Relaxed point defects in Cr2B (I4/mcm)

Each is one defect in a periodic cell, named by the atoms that it adds and removes. Nearby atoms may have rearranged, and its site needn't be the most stable one. Unless it was free, the lattice is the bulk crystal's, which may come from another functional.

Zr in place of one Cr atom (B32Cr63Zr, net moment 0.8 μB), relaxed in r2SCAN:
96
Lattice="-10.2164 0 0 5.1082 5.1082 8.4906 0 20.4328 16.9812" pbc="T T T"
Cr -4.262 1.696 2.119
Cr 0.868 1.671 2.175
B -7.643 2.55 3.18
B -2.57 2.548 3.189
Cr -4.255 3.407 4.245
Cr -1.705 4.256 4.249
Cr 0.846 3.4 4.255
Cr -6.811 4.258 4.256
B -5.114 5.093 5.302
B 0.009 5.102 5.296
Cr -1.683 5.927 6.347
Cr -4.241 6.779 6.316
Cr -3.397 4.248 6.356
Cr 1.705 4.259 6.377
Cr -6.814 5.957 6.355
Cr 0.846 6.805 6.372
B -2.493 7.63 7.243
B -5.087 5.103 7.407
B -7.668 7.683 7.407
B -0.002 5.11 7.453
Cr -3.338 5.929 8.491
Cr 1.699 5.966 8.491
Cr -6.063 6.707 8.491
Cr -0.869 6.829 8.491
Zr -4.314 8.457 8.491
Cr 0.853 8.508 8.491
Cr -1.692 9.331 8.491
Cr -6.841 9.432 8.491
B -0.005 10.214 9.541
B 2.549 7.683 9.574
B -2.493 7.63 9.738
B -5.141 10.277 9.738
Cr -0.819 8.521 10.631
Cr 1.694 9.373 10.625
Cr -6.843 11.087 10.634
Cr -1.7 11.07 10.605
Cr -9.368 11.925 10.61
Cr -4.249 11.952 10.631
Cr 4.225 8.53 10.666
Cr -3.365 9.406 10.695
B -5.113 10.235 11.671
B -0.003 10.226 11.686
B -7.669 12.779 11.685
B -2.544 12.768 11.686
Cr -3.405 11.068 12.746
Cr 1.702 11.066 12.733
Cr -5.955 11.924 12.736
Cr -0.856 11.915 12.733
Cr -4.255 13.624 12.736
Cr 0.846 13.616 12.726
Cr -6.811 14.474 12.725
Cr -1.705 14.472 12.733
B -2.57 12.765 13.792
B 2.573 12.766 13.801
B -5.111 15.335 13.786
B -0.005 15.344 13.801
Cr -5.927 13.629 14.841
Cr -0.883 13.638 14.806
Cr -3.414 14.481 14.847
Cr 1.744 14.514 14.776
Cr -1.735 16.195 14.837
Cr -9.357 17.06 14.841
Cr -6.808 16.178 14.867
Cr -4.259 17.033 14.862
B -0.033 15.386 15.734
B -5.113 15.323 15.931
B -7.664 17.874 15.931
B -2.552 17.877 15.944
Cr -3.409 16.166 16.981
Cr 1.669 16.187 16.981
Cr -5.956 17.031 16.981
Cr -0.833 17.01 16.981
Cr -4.26 18.726 16.981
Cr 0.846 18.732 16.981
Cr -6.821 19.578 16.981
Cr -1.696 19.577 16.981
B -2.552 17.877 18.018
B 2.552 17.874 18.031
B -5.11 20.435 18.018
B 0.021 20.428 18.064
Cr -5.953 18.728 19.101
Cr -0.858 18.725 19.1
Cr -3.404 19.583 19.094
Cr 1.711 19.573 19.116
Cr -6.791 21.252 19.125
Cr -1.706 21.281 19.117
B -5.1 20.427 20.176
B -0.006 20.417 20.17
Cr -3.405 21.284 21.216
Cr 1.702 21.282 21.23
Cr -5.955 22.14 21.227
Cr -0.856 22.131 21.229
B -2.544 22.984 22.276
B 2.548 22.996 22.277
Cr -0.845 23.836 23.353
Cr 4.25 23.833 23.353
